Relaxed surfaces of MnInPd4 (P2/m)

Miller indices refer to the conventional cell with roughly a = 8.1 Å, b = 3.8 Å, c = 6.4 Å, beta = 108.5°. A slab's termination, or an adsorbate's site, needn't be the most stable one. Unless it was free, the lattice is the bulk crystal's, which may come from another functional.

A (211) slab with O added as an adsorbate (16 In, 16 Mn, 1 O and 64 Pd atoms, net moment 1.1 μB), relaxed in RPBE with the first 48 atoms held:
97
Lattice="11.3314 0 0 -2.2229 14.9909 0 0 0 21.5186" pbc="T T F"
In 4.643 0.794 5.687
In 3.532 8.289 5.687
Pd 0.447 3.198 6.011
Pd 3.295 3.205 5.996
In 7.587 5.618 5.964
Pd 4.703 5.765 6.042
Pd -0.665 10.693 6.011
Pd 2.184 10.7 5.996
In 6.476 13.113 5.964
Pd 3.592 13.26 6.042
Pd 1.769 0.623 6.052
Pd 7.507 0.7 6.095
Mn 10.346 0.795 6.135
Pd 8.983 3.148 6.094
Pd 6.142 3.184 6.058
Pd 10.412 5.784 6.091
Pd 0.657 8.119 6.052
Pd 6.395 8.195 6.095
Mn 9.235 8.291 6.135
Pd 7.871 10.643 6.094
Pd 5.03 10.679 6.058
Pd 9.301 13.279 6.091
Mn 1.903 5.604 6.162
Mn 0.792 13.099 6.162
In 1.917 2.366 8.233
In 0.805 9.862 8.233
Mn 7.659 2.387 8.308
Pd 0.618 4.848 8.335
Pd 3.455 4.77 8.333
Pd 2.139 7.299 8.327
Mn 6.547 9.883 8.308
Pd -0.493 12.344 8.335
Pd 2.343 12.265 8.333
Pd 1.027 14.795 8.327
Pd 10.417 2.243 8.381
Pd 4.821 2.27 8.378
Pd 6.298 4.74 8.367
Pd 9.106 4.8 8.358
Mn -0.692 7.194 8.387
In 5.01 7.214 8.401
Pd 7.867 7.329 8.355
Pd 9.306 9.738 8.381
Pd 3.71 9.765 8.378
Pd 5.187 12.235 8.367
Pd 7.995 12.295 8.358
Mn -1.803 14.689 8.387
In 3.899 14.71 8.401
Pd 6.756 14.825 8.355
Pd 0.581 1.399 10.637
Pd 6.315 1.424 10.635
In 10.603 3.945 10.611
Mn 4.98 3.965 10.625
Pd 9.319 6.428 10.643
In 9.493 11.447 10.615
Mn 3.867 11.466 10.628
Mn 9.071 1.28 10.707
Pd 7.751 3.834 10.657
Pd 2.143 3.877 10.704
Pd 3.659 6.314 10.692
Pd 0.829 6.393 10.679
Pd 6.505 6.364 10.657
Mn 7.959 8.779 10.705
Pd -0.52 8.902 10.664
Pd 5.174 8.912 10.664
Pd 6.64 11.321 10.658
Pd 1.034 11.368 10.68
Pd 2.555 13.813 10.683
Pd -0.284 13.89 10.685
Pd 5.401 13.855 10.659
Pd 8.207 13.919 10.651
In 3.482 1.304 10.78
In 2.36 8.799 10.804
Pd 7.745 0.521 12.922
Mn 6.382 2.871 12.879
Pd 9.211 2.963 12.919
Pd -0.461 5.38 12.948
Pd 5.228 5.355 12.912
Mn 2.389 5.534 12.926
Pd 6.646 8.027 12.913
Pd 9.458 7.984 12.943
Mn 5.272 10.388 12.883
Pd 8.101 10.472 12.925
Pd 4.092 12.897 12.922
Mn 1.257 13.067 12.855
Pd 2.097 0.469 13.017
Pd 4.951 0.476 13.004
Pd 10.583 0.488 12.955
Pd 3.628 3.035 12.959
Pd 2.511 10.589 12.956
Pd -1.539 12.898 12.976
In 8.025 5.55 13.054
Pd 0.951 7.979 13.057
Pd 3.891 8.034 13.072
In 6.915 13.045 13.058
In 0.755 2.879 13.316
In -0.363 10.38 13.313
O 2.459 6.864 14.136

A (211) slab with O added as an adsorbate (16 In, 16 Mn, 1 O and 64 Pd atoms, net moment 1.1 μB), relaxed in RPBE with the first 48 atoms held:
97
Lattice="11.3314 0 0 -2.2229 14.9909 0 0 0 21.5186" pbc="T T F"
In 4.643 0.794 5.687
In 3.532 8.289 5.687
Pd 0.447 3.198 6.011
Pd 3.295 3.205 5.996
In 7.587 5.618 5.964
Pd 4.703 5.765 6.042
Pd -0.665 10.693 6.011
Pd 2.184 10.7 5.996
In 6.476 13.113 5.964
Pd 3.592 13.26 6.042
Pd 1.769 0.623 6.052
Pd 7.507 0.7 6.095
Mn 10.346 0.795 6.135
Pd 8.983 3.148 6.094
Pd 6.142 3.184 6.058
Pd 10.412 5.784 6.091
Pd 0.657 8.119 6.052
Pd 6.395 8.195 6.095
Mn 9.235 8.291 6.135
Pd 7.871 10.643 6.094
Pd 5.03 10.679 6.058
Pd 9.301 13.279 6.091
Mn 1.903 5.604 6.162
Mn 0.792 13.099 6.162
In 1.917 2.366 8.233
In 0.805 9.862 8.233
Mn 7.659 2.387 8.308
Pd 0.618 4.848 8.335
Pd 3.455 4.77 8.333
Pd 2.139 7.299 8.327
Mn 6.547 9.883 8.308
Pd -0.493 12.344 8.335
Pd 2.343 12.265 8.333
Pd 1.027 14.795 8.327
Pd 10.417 2.243 8.381
Pd 4.821 2.27 8.378
Pd 6.298 4.74 8.367
Pd 9.106 4.8 8.358
Mn -0.692 7.194 8.387
In 5.01 7.214 8.401
Pd 7.867 7.329 8.355
Pd 9.306 9.738 8.381
Pd 3.71 9.765 8.378
Pd 5.187 12.235 8.367
Pd 7.995 12.295 8.358
Mn -1.803 14.689 8.387
In 3.899 14.71 8.401
Pd 6.756 14.825 8.355
Pd 0.578 1.396 10.638
Pd 6.313 1.424 10.635
In 10.603 3.946 10.613
Mn 4.984 3.973 10.631
Pd 9.315 6.427 10.647
Pd -0.528 8.895 10.635
In 9.501 11.448 10.617
Mn 3.871 11.466 10.63
Mn 9.071 1.283 10.709
Pd 7.751 3.837 10.662
Pd 2.143 3.872 10.694
Pd 3.656 6.317 10.672
Pd 6.497 6.349 10.672
Pd 0.829 6.391 10.687
Mn 7.966 8.785 10.695
Pd 5.185 8.913 10.661
Pd 6.642 11.322 10.661
Pd 1.041 11.357 10.683
Pd 2.557 13.808 10.684
Pd -0.28 13.883 10.685
Pd 5.401 13.855 10.662
Pd 8.207 13.918 10.652
In 3.482 1.297 10.773
In 2.374 8.793 10.797
Pd 7.747 0.523 12.923
Mn 6.389 2.885 12.875
Pd 3.633 3.016 12.934
Pd 9.222 2.965 12.925
Mn 2.335 5.563 12.884
Pd 6.676 8.049 12.908
Mn 5.273 10.387 12.89
Pd 8.121 10.478 12.92
Pd 4.091 12.882 12.927
Mn 1.262 13.058 12.855
Pd 2.099 0.464 13.014
Pd 4.953 0.47 13
Pd 10.586 0.486 12.959
Pd -0.436 5.396 12.964
Pd 5.246 5.386 12.975
Pd 0.961 7.979 13.006
Pd 9.479 7.986 12.95
Pd 2.507 10.556 12.964
Pd -1.538 12.905 12.978
In 8.032 5.549 13.055
Pd 3.895 8.046 13.079
In 6.916 13.045 13.06
In 0.755 2.877 13.32
In -0.36 10.387 13.334
O 3.49 6.177 14.088

A (211) slab with O added as an adsorbate (16 In, 16 Mn, 1 O and 64 Pd atoms, net moment 1 μB), relaxed in RPBE with the first 48 atoms held:
97
Lattice="11.3314 0 0 -2.2229 14.9909 0 0 0 21.5186" pbc="T T F"
In 4.643 0.794 5.687
In 3.532 8.289 5.687
Pd 0.447 3.198 6.011
Pd 3.295 3.205 5.996
In 7.587 5.618 5.964
Pd 4.703 5.765 6.042
Pd -0.665 10.693 6.011
Pd 2.184 10.7 5.996
In 6.476 13.113 5.964
Pd 3.592 13.26 6.042
Pd 1.769 0.623 6.052
Pd 7.507 0.7 6.095
Mn 10.346 0.795 6.135
Pd 8.983 3.148 6.094
Pd 6.142 3.184 6.058
Pd 10.412 5.784 6.091
Pd 0.657 8.119 6.052
Pd 6.395 8.195 6.095
Mn 9.235 8.291 6.135
Pd 7.871 10.643 6.094
Pd 5.03 10.679 6.058
Pd 9.301 13.279 6.091
Mn 1.903 5.604 6.162
Mn 0.792 13.099 6.162
In 1.917 2.366 8.233
In 0.805 9.862 8.233
Mn 7.659 2.387 8.308
Pd 0.618 4.848 8.335
Pd 3.455 4.77 8.333
Pd 2.139 7.299 8.327
Mn 6.547 9.883 8.308
Pd -0.493 12.344 8.335
Pd 2.343 12.265 8.333
Pd 1.027 14.795 8.327
Pd 10.417 2.243 8.381
Pd 4.821 2.27 8.378
Pd 6.298 4.74 8.367
Pd 9.106 4.8 8.358
Mn -0.692 7.194 8.387
In 5.01 7.214 8.401
Pd 7.867 7.329 8.355
Pd 9.306 9.738 8.381
Pd 3.71 9.765 8.378
Pd 5.187 12.235 8.367
Pd 7.995 12.295 8.358
Mn -1.803 14.689 8.387
In 3.899 14.71 8.401
Pd 6.756 14.825 8.355
Pd 0.575 1.392 10.636
Pd 6.31 1.425 10.636
Mn 4.977 3.969 10.625
In 10.612 3.959 10.625
Pd 9.317 6.419 10.649
Pd 5.192 8.919 10.633
In 9.493 11.447 10.617
Mn 3.867 11.467 10.627
Pd 8.203 13.914 10.648
Mn 9.068 1.278 10.7
Pd 7.746 3.834 10.654
Pd 2.142 3.872 10.713
Pd 3.656 6.318 10.696
Pd 0.817 6.394 10.674
Pd 6.506 6.366 10.661
Mn 7.957 8.779 10.702
Pd -0.519 8.91 10.656
Pd 6.64 11.327 10.656
Pd 1.039 11.362 10.68
Pd 2.554 13.812 10.685
Pd -0.282 13.881 10.684
Pd 5.396 13.854 10.661
In 3.48 1.303 10.78
In 2.357 8.79 10.784
Pd 7.739 0.518 12.917
Mn 6.381 2.867 12.882
Pd 9.207 2.963 12.901
Pd 5.223 5.369 12.921
Mn 2.487 5.539 12.933
Pd 6.63 8.018 12.916
Pd 9.434 7.999 12.942
Mn 5.266 10.378 12.876
Pd 2.499 10.549 12.948
Pd 8.091 10.471 12.927
Pd 4.085 12.874 12.925
Mn 1.263 13.051 12.86
Pd 2.106 0.438 13.016
Pd 4.95 0.472 13.003
Pd 10.575 0.467 12.951
Pd 3.636 3.039 12.965
Pd -0.449 5.351 13.047
Pd 3.864 7.999 12.998
Pd -1.54 12.89 12.98
In 8.042 5.545 13.051
Pd 0.951 8.019 13.058
In 6.906 13.038 13.057
In 0.748 2.805 13.312
In -0.377 10.389 13.337
O 1.295 6.192 14.099

A (211) slab (16 In, 16 Mn and 64 Pd atoms), relaxed in RPBE with the first 48 atoms held:
96
Lattice="11.3314 0 0 -2.2229 14.9909 0 0 0 21.5186" pbc="T T F"
In 4.643 0.794 5.687
In 3.532 8.289 5.687
Pd 0.447 3.198 6.011
Pd 3.295 3.205 5.996
In 7.587 5.618 5.964
Pd 4.703 5.765 6.042
Pd -0.665 10.693 6.011
Pd 2.184 10.7 5.996
In 6.476 13.113 5.964
Pd 3.592 13.26 6.042
Pd 1.769 0.623 6.052
Pd 7.507 0.7 6.095
Mn 10.346 0.795 6.135
Pd 8.983 3.148 6.094
Pd 6.142 3.184 6.058
Pd 10.412 5.784 6.091
Pd 0.657 8.119 6.052
Pd 6.395 8.195 6.095
Mn 9.235 8.291 6.135
Pd 7.871 10.643 6.094
Pd 5.03 10.679 6.058
Pd 9.301 13.279 6.091
Mn 1.903 5.604 6.162
Mn 0.792 13.099 6.162
In 1.917 2.366 8.233
In 0.805 9.862 8.233
Mn 7.659 2.387 8.308
Pd 0.618 4.848 8.335
Pd 3.455 4.77 8.333
Pd 2.139 7.299 8.327
Mn 6.547 9.883 8.308
Pd -0.493 12.344 8.335
Pd 2.343 12.265 8.333
Pd 1.027 14.795 8.327
Pd 10.417 2.243 8.381
Pd 4.821 2.27 8.378
Pd 6.298 4.74 8.367
Pd 9.106 4.8 8.358
Mn -0.692 7.194 8.387
In 5.01 7.214 8.401
Pd 7.867 7.329 8.355
Pd 9.306 9.738 8.381
Pd 3.71 9.765 8.378
Pd 5.187 12.235 8.367
Pd 7.995 12.295 8.358
Mn -1.803 14.689 8.387
In 3.899 14.71 8.401
Pd 6.756 14.825 8.355
Pd 0.575 1.396 10.639
Pd 6.312 1.424 10.636
In 10.608 3.947 10.62
Mn 4.979 3.969 10.629
Pd -0.537 8.891 10.638
Pd 5.201 8.92 10.636
In 9.497 11.444 10.62
Mn 3.868 11.463 10.63
Mn 9.07 1.28 10.709
Pd 7.752 3.832 10.66
Pd 2.149 3.861 10.686
Pd 3.666 6.316 10.686
Pd 0.829 6.389 10.687
Pd 6.509 6.36 10.662
Pd 9.319 6.42 10.651
Mn 7.959 8.776 10.71
Pd 6.642 11.328 10.661
Pd 1.038 11.357 10.685
Pd 2.555 13.811 10.684
Pd -0.282 13.886 10.687
Pd 5.398 13.854 10.662
Pd 8.208 13.917 10.651
In 3.479 1.301 10.783
In 2.368 8.797 10.783
Pd 7.74 0.52 12.923
Mn 6.375 2.873 12.88
Pd 9.215 2.968 12.925
Pd 5.195 5.379 12.925
Mn 2.373 5.558 12.857
Pd 6.629 8.016 12.924
Mn 5.263 10.368 12.881
Pd 8.104 10.464 12.925
Pd 4.082 12.875 12.924
Mn 1.261 13.054 12.856
Pd 2.093 0.465 13.019
Pd 4.945 0.476 13.005
Pd 10.579 0.483 12.96
Pd 3.617 3.044 12.967
Pd -0.426 5.398 12.977
Pd 0.982 7.959 13.019
Pd 3.834 7.974 13.005
Pd 9.469 7.978 12.959
Pd 2.505 10.541 12.968
Pd -1.538 12.893 12.978
In 8.022 5.544 13.053
In 6.91 13.039 13.054
In 0.743 2.871 13.338
In -0.367 10.367 13.338
